Relaxed structures from a DFT study of Al(CH3)3Br adsorbed on Al-terminated γ-TiAl(110)

They can include metastable forms and reference structures, such as a clean host or a free molecule. Learned potentials proposed many of the starting structures, and made any amorphous part.

A slab (Al49BrC3H9Ti36), relaxed in rev-vdW-DF2 with the first 48 atoms held:
98
Lattice="12.1905 0 0 -4.0635 11.2331 0 0 0 27.5" pbc="T T F"
Al 0 1.404 6
Al 4.064 1.404 6
Al 8.127 1.404 6
Al 0 4.212 6
Al 4.064 4.212 6
Al 8.127 4.212 6
Al 0 7.021 6
Al 4.064 7.021 6
Al 8.127 7.021 6
Al 0 9.829 6
Al 4.064 9.829 6
Al 8.127 9.829 6
Ti 2.032 0 7.404
Ti 6.095 0 7.404
Ti 10.159 0 7.404
Ti 2.032 2.808 7.404
Ti 6.095 2.808 7.404
Ti 10.159 2.808 7.404
Ti -2.032 5.617 7.404
Ti 2.032 5.617 7.404
Ti 6.095 5.617 7.404
Ti -2.032 8.425 7.404
Ti 2.032 8.425 7.404
Ti 6.095 8.425 7.404
Al 0 1.404 8.808
Al 4.064 1.404 8.808
Al 8.127 1.404 8.808
Al 0 4.212 8.808
Al 4.064 4.212 8.808
Al 8.127 4.212 8.808
Al 0 7.021 8.808
Al 4.064 7.021 8.808
Al 8.127 7.021 8.808
Al 0 9.829 8.808
Al 4.064 9.829 8.808
Al 8.127 9.829 8.808
Ti 2.032 0 10.212
Ti 6.095 0 10.212
Ti 10.159 0 10.212
Ti 2.032 2.808 10.212
Ti 6.095 2.808 10.212
Ti 10.159 2.808 10.212
Ti -2.032 5.617 10.212
Ti 2.032 5.617 10.212
Ti 6.095 5.617 10.212
Ti -2.032 8.425 10.212
Ti 2.032 8.425 10.212
Ti 6.095 8.425 10.212
Al -0.001 1.397 11.629
Al 4.063 1.415 11.645
Al 8.128 1.404 11.636
Al -0.001 4.212 11.629
Al 8.132 4.211 11.631
Al 0.001 7.032 11.623
Al 4.064 7.012 11.648
Al 8.128 7.019 11.637
Al 0.003 9.838 11.637
Al 4.064 9.824 11.639
Al 8.124 9.826 11.636
Al 4.059 4.214 11.652
Ti 2.031 0.009 13.045
Ti 10.188 2.806 13.036
Ti -2.005 5.617 13.027
Ti -2.037 8.434 13.033
Ti 2.031 8.424 13.049
Ti 6.087 11.224 13.041
Ti 6.105 0.01 13.056
Ti 1.989 2.817 13.064
Ti 6.112 2.817 13.071
Ti 1.986 5.614 13.062
Ti 6.123 5.61 13.079
Ti 6.106 8.409 13.062
Al -0.014 1.383 14.364
Al 4.055 1.417 14.374
Al 8.148 1.407 14.383
Al 4.032 4.215 14.385
Al 8.175 4.207 14.359
Al -0.016 7.05 14.354
Al 4.054 7.007 14.376
Al 8.16 7.017 14.413
Al -0.005 9.839 14.367
Al 4.066 9.822 14.376
Al 8.129 9.826 14.37
Al -0.048 4.218 14.591
H 9.581 6.482 16.445
H 9.454 2.405 16.691
H 7.934 6.058 17.041
Br -0.014 4.358 17.056
C 8.989 6.209 17.337
H 7.866 2.89 17.35
C 8.943 2.805 17.584
H 9.023 7.068 18.027
Al 9.74 4.539 18.163
H 9.044 2.047 18.378
C 10.362 4.701 20.024
H -1.206 5.596 20.184
H -1.245 3.826 20.351
H 9.498 4.785 20.707

A slab (Al49BrC3H9Ti36), relaxed in rev-vdW-DF2 with the first 48 atoms held:
98
Lattice="12.1905 0 0 -4.0635 11.2331 0 0 0 27.5" pbc="T T F"
Al 0 1.404 6
Al 4.064 1.404 6
Al 8.127 1.404 6
Al 0 4.212 6
Al 4.064 4.212 6
Al 8.127 4.212 6
Al 0 7.021 6
Al 4.064 7.021 6
Al 8.127 7.021 6
Al 0 9.829 6
Al 4.064 9.829 6
Al 8.127 9.829 6
Ti 2.032 0 7.404
Ti 6.095 0 7.404
Ti 10.159 0 7.404
Ti 2.032 2.808 7.404
Ti 6.095 2.808 7.404
Ti 10.159 2.808 7.404
Ti -2.032 5.617 7.404
Ti 2.032 5.617 7.404
Ti 6.095 5.617 7.404
Ti -2.032 8.425 7.404
Ti 2.032 8.425 7.404
Ti 6.095 8.425 7.404
Al 0 1.404 8.808
Al 4.064 1.404 8.808
Al 8.127 1.404 8.808
Al 0 4.212 8.808
Al 4.064 4.212 8.808
Al 8.127 4.212 8.808
Al 0 7.021 8.808
Al 4.064 7.021 8.808
Al 8.127 7.021 8.808
Al 0 9.829 8.808
Al 4.064 9.829 8.808
Al 8.127 9.829 8.808
Ti 2.032 0 10.212
Ti 6.095 0 10.212
Ti 10.159 0 10.212
Ti 2.032 2.808 10.212
Ti 6.095 2.808 10.212
Ti 10.159 2.808 10.212
Ti -2.032 5.617 10.212
Ti 2.032 5.617 10.212
Ti 6.095 5.617 10.212
Ti -2.032 8.425 10.212
Ti 2.032 8.425 10.212
Ti 6.095 8.425 10.212
Al 0 1.402 11.628
Al 4.065 1.419 11.644
Al 8.126 1.401 11.628
Al -0.003 4.212 11.634
Al 8.134 4.212 11.643
Al 0.001 7.021 11.63
Al 4.064 7.005 11.643
Al 8.127 7.026 11.625
Al 0.002 9.834 11.633
Al 4.058 9.823 11.632
Al 8.127 9.829 11.632
Al 4.069 4.212 11.656
Ti 2.038 0.009 13.043
Ti 6.084 0.005 13.041
Ti 10.17 2.804 13.034
Ti -2.02 5.619 13.033
Ti -2.021 8.432 13.035
Ti 2.032 8.415 13.043
Ti 6.08 8.418 13.038
Ti 6.095 11.224 13.035
Ti 1.996 2.821 13.071
Ti 6.14 2.818 13.09
Ti 2.002 5.602 13.068
Ti 6.142 5.603 13.088
Al 8.133 1.374 14.339
Al 8.129 7.057 14.328
Al -0.015 1.391 14.358
Al 4.061 1.419 14.37
Al 4.062 4.211 14.393
Al -0.011 7.026 14.36
Al 4.061 7.004 14.369
Al 0.001 9.834 14.365
Al 4.056 9.82 14.358
Al 8.128 9.831 14.353
Al -0.065 4.213 14.526
Al 8.134 4.199 14.64
H 9.507 5.052 16.304
C 8.743 4.336 16.647
H 9.075 3.316 16.87
Br 0.087 4.096 17.184
H 7.926 4.738 17.258
H -1.755 7.271 17.411
Al 10.192 4.851 18.288
C -1.953 6.808 18.392
H 9.28 7.216 18.757
H -1.168 7.156 19.082
H 9.883 2.567 19.454
C 9.852 3.621 19.771
H 8.864 3.804 20.224
H 10.603 3.744 20.568

A slab (Al49BrC3H9Ti36), relaxed in rev-vdW-DF2 with the first 48 atoms held:
98
Lattice="12.1905 0 0 -4.0635 11.2331 0 0 0 27.5" pbc="T T F"
Al 0 1.404 6
Al 4.064 1.404 6
Al 8.127 1.404 6
Al 0 4.212 6
Al 4.064 4.212 6
Al 8.127 4.212 6
Al 0 7.021 6
Al 4.064 7.021 6
Al 8.127 7.021 6
Al 0 9.829 6
Al 4.064 9.829 6
Al 8.127 9.829 6
Ti 2.032 0 7.404
Ti 6.095 0 7.404
Ti 10.159 0 7.404
Ti 2.032 2.808 7.404
Ti 6.095 2.808 7.404
Ti 10.159 2.808 7.404
Ti -2.032 5.617 7.404
Ti 2.032 5.617 7.404
Ti 6.095 5.617 7.404
Ti -2.032 8.425 7.404
Ti 2.032 8.425 7.404
Ti 6.095 8.425 7.404
Al 0 1.404 8.808
Al 4.064 1.404 8.808
Al 8.127 1.404 8.808
Al 0 4.212 8.808
Al 4.064 4.212 8.808
Al 8.127 4.212 8.808
Al 0 7.021 8.808
Al 4.064 7.021 8.808
Al 8.127 7.021 8.808
Al 0 9.829 8.808
Al 4.064 9.829 8.808
Al 8.127 9.829 8.808
Ti 2.032 0 10.212
Ti 6.095 0 10.212
Ti 10.159 0 10.212
Ti 2.032 2.808 10.212
Ti 6.095 2.808 10.212
Ti 10.159 2.808 10.212
Ti -2.032 5.617 10.212
Ti 2.032 5.617 10.212
Ti 6.095 5.617 10.212
Ti -2.032 8.425 10.212
Ti 2.032 8.425 10.212
Ti 6.095 8.425 10.212
Al 0 1.39 11.645
Al 4.064 1.404 11.629
Al 8.128 1.409 11.627
Al -0.004 4.207 11.635
Al 4.062 4.21 11.633
Al 8.13 4.22 11.634
Al 0 7.021 11.634
Al 4.062 7.015 11.626
Al 8.128 7.035 11.645
Al 0.005 9.827 11.642
Al 4.061 9.829 11.631
Al 8.129 9.829 11.656
Ti 2.023 2.797 13.045
Ti 6.103 2.816 13.03
Ti 10.157 2.803 13.046
Ti 2.031 5.606 13.036
Ti 6.099 5.625 13.041
Ti 10.154 5.625 13.048
Ti 2.053 8.424 13.036
Ti 2.052 11.231 13.035
Ti -1.996 8.437 13.091
Ti 6.052 8.436 13.065
Ti -1.991 11.218 13.091
Ti 6.056 11.224 13.064
Al 4.08 1.425 14.34
Al -0.008 1.387 14.372
Al 8.112 1.418 14.361
Al -0.004 4.204 14.363
Al 4.067 4.21 14.357
Al 8.125 4.22 14.366
Al 0.018 7.005 14.352
Al 4.05 7.001 14.358
Al 8.118 7.037 14.373
Al 8.104 9.829 14.391
Al 0.025 9.817 14.537
Al 4.012 9.831 14.574
H 1.29 10.283 16.082
C 0.634 9.966 16.916
H 0.504 8.881 16.991
H -0.295 10.541 17.016
H 6.365 1.68 17.079
Br 4.133 9.706 17.094
C 6.307 1.351 18.132
Al 2.007 10.633 18.285
H 7.223 1.698 18.635
H 5.463 1.896 18.59
H 2.071 8.571 19.851
C 2.067 9.663 19.991
H 1.19 9.909 20.612
H 2.962 9.924 20.578

A slab (Al49BrC3H9Ti36), relaxed in rev-vdW-DF2 with the first 48 atoms held:
98
Lattice="12.1905 0 0 -4.0635 11.2331 0 0 0 27.5" pbc="T T F"
Al 0 1.404 6
Al 4.064 1.404 6
Al 8.127 1.404 6
Al 0 4.212 6
Al 4.064 4.212 6
Al 8.127 4.212 6
Al 0 7.021 6
Al 4.064 7.021 6
Al 8.127 7.021 6
Al 0 9.829 6
Al 4.064 9.829 6
Al 8.127 9.829 6
Ti 2.032 0 7.404
Ti 6.095 0 7.404
Ti 10.159 0 7.404
Ti 2.032 2.808 7.404
Ti 6.095 2.808 7.404
Ti 10.159 2.808 7.404
Ti -2.032 5.617 7.404
Ti 2.032 5.617 7.404
Ti 6.095 5.617 7.404
Ti -2.032 8.425 7.404
Ti 2.032 8.425 7.404
Ti 6.095 8.425 7.404
Al 0 1.404 8.808
Al 4.064 1.404 8.808
Al 8.127 1.404 8.808
Al 0 4.212 8.808
Al 4.064 4.212 8.808
Al 8.127 4.212 8.808
Al 0 7.021 8.808
Al 4.064 7.021 8.808
Al 8.127 7.021 8.808
Al 0 9.829 8.808
Al 4.064 9.829 8.808
Al 8.127 9.829 8.808
Ti 2.032 0 10.212
Ti 6.095 0 10.212
Ti 10.159 0 10.212
Ti 2.032 2.808 10.212
Ti 6.095 2.808 10.212
Ti 10.159 2.808 10.212
Ti -2.032 5.617 10.212
Ti 2.032 5.617 10.212
Ti 6.095 5.617 10.212
Ti -2.032 8.425 10.212
Ti 2.032 8.425 10.212
Ti 6.095 8.425 10.212
Al 0 1.404 11.629
Al 4.062 1.39 11.645
Al 8.129 1.408 11.628
Al 0.004 4.218 11.634
Al 4.061 4.204 11.634
Al 8.128 4.215 11.633
Al 0.002 7.034 11.645
Al 4.063 7.014 11.627
Al 8.125 7.021 11.633
Al 4.066 9.829 11.632
Al 8.122 9.827 11.642
Al -0.001 9.829 11.656
Ti 2.033 2.799 13.045
Ti 6.094 2.798 13.045
Ti 10.162 2.818 13.03
Ti -2.022 5.628 13.045
Ti 2.031 5.62 13.044
Ti 6.088 5.606 13.037
Ti 6.074 8.423 13.035
Ti 6.077 11.23 13.035
Ti -2.067 8.436 13.088
Ti 2.074 8.435 13.066
Ti -2.072 11.218 13.09
Ti 2.073 11.223 13.065
Al -0.017 1.421 14.343
Al 4.068 1.387 14.371
Al 8.147 1.419 14.361
Al 0.001 4.219 14.364
Al 4.063 4.2 14.364
Al 8.13 4.212 14.36
Al 0.011 7.036 14.373
Al 4.075 7.002 14.358
Al 8.107 7.002 14.351
Al 0.022 9.828 14.392
Al 8.108 9.814 14.534
Al 4.115 9.832 14.574
H 6.819 10.141 16.085
C 7.521 9.941 16.92
H 7.755 8.878 17.05
H -3.791 10.6 16.955
H 9.934 1.657 17.08
Br 4.006 9.698 17.095
C 9.987 1.327 18.133
Al 6.147 10.608 18.285
H 9.073 1.682 18.635
H 10.835 1.865 18.592
H 6.071 8.541 19.843
C 6.078 9.633 19.987
H 5.183 9.894 20.573
H 6.955 9.873 20.612

A slab (Al49BrC3H9Ti36), relaxed in rev-vdW-DF2 with the first 48 atoms held:
98
Lattice="12.1905 0 0 -4.0635 11.2331 0 0 0 27.5" pbc="T T F"
Al 0 1.404 6
Al 4.064 1.404 6
Al 8.127 1.404 6
Al 0 4.212 6
Al 4.064 4.212 6
Al 8.127 4.212 6
Al 0 7.021 6
Al 4.064 7.021 6
Al 8.127 7.021 6
Al 0 9.829 6
Al 4.064 9.829 6
Al 8.127 9.829 6
Ti 2.032 0 7.404
Ti 6.095 0 7.404
Ti 10.159 0 7.404
Ti 2.032 2.808 7.404
Ti 6.095 2.808 7.404
Ti 10.159 2.808 7.404
Ti -2.032 5.617 7.404
Ti 2.032 5.617 7.404
Ti 6.095 5.617 7.404
Ti -2.032 8.425 7.404
Ti 2.032 8.425 7.404
Ti 6.095 8.425 7.404
Al 0 1.404 8.808
Al 4.064 1.404 8.808
Al 8.127 1.404 8.808
Al 0 4.212 8.808
Al 4.064 4.212 8.808
Al 8.127 4.212 8.808
Al 0 7.021 8.808
Al 4.064 7.021 8.808
Al 8.127 7.021 8.808
Al 0 9.829 8.808
Al 4.064 9.829 8.808
Al 8.127 9.829 8.808
Ti 2.032 0 10.212
Ti 6.095 0 10.212
Ti 10.159 0 10.212
Ti 2.032 2.808 10.212
Ti 6.095 2.808 10.212
Ti 10.159 2.808 10.212
Ti -2.032 5.617 10.212
Ti 2.032 5.617 10.212
Ti 6.095 5.617 10.212
Ti -2.032 8.425 10.212
Ti 2.032 8.425 10.212
Ti 6.095 8.425 10.212
Al -0.003 1.396 11.639
Al 4.064 1.393 11.639
Al 8.131 1.418 11.62
Al 0.001 4.214 11.635
Al 4.06 4.201 11.627
Al 8.128 4.224 11.637
Al 0.007 7.028 11.642
Al 4.062 7.014 11.626
Al 8.119 7.028 11.648
Al 0.009 9.826 11.647
Al 4.065 9.83 11.626
Al 8.117 9.823 11.649
Ti 6.135 0 13.042
Ti 10.124 0 13.043
Ti 2.021 2.789 13.046
Ti 6.1 2.809 13.034
Ti 10.165 2.82 13.041
Ti 2.042 5.609 13.034
Ti -2.023 5.636 13.059
Ti 6.067 5.617 13.052
Ti -2.027 8.429 13.078
Ti 2.086 8.425 13.056
Ti 6.031 8.42 13.072
Ti -2.035 11.215 13.071
Al 8.131 1.443 14.345
Al 4.059 4.18 14.344
Al -0.02 1.392 14.37
Al 4.08 1.389 14.366
Al 0.01 4.218 14.37
Al 8.123 4.229 14.362
Al 0.039 7.029 14.379
Al 8.096 7.027 14.379
Al 0.052 9.825 14.387
Al 8.077 9.821 14.384
Al 4.067 6.971 14.49
Al 4.065 9.852 14.56
H 2.956 7.2 16.264
H 4.777 7.268 16.673
C 3.763 6.967 16.99
Br 4.154 10.324 17.035
H 3.734 5.899 17.24
H 0.915 8.797 17.392
Al 3.235 8.314 18.416
C 1.291 8.646 18.42
H 0.731 7.794 18.844
H 1.01 9.537 19.004
H 5.419 8.31 19.81
C 4.343 8.376 20.037
H 4.183 9.304 20.609
H 4.101 7.538 20.711
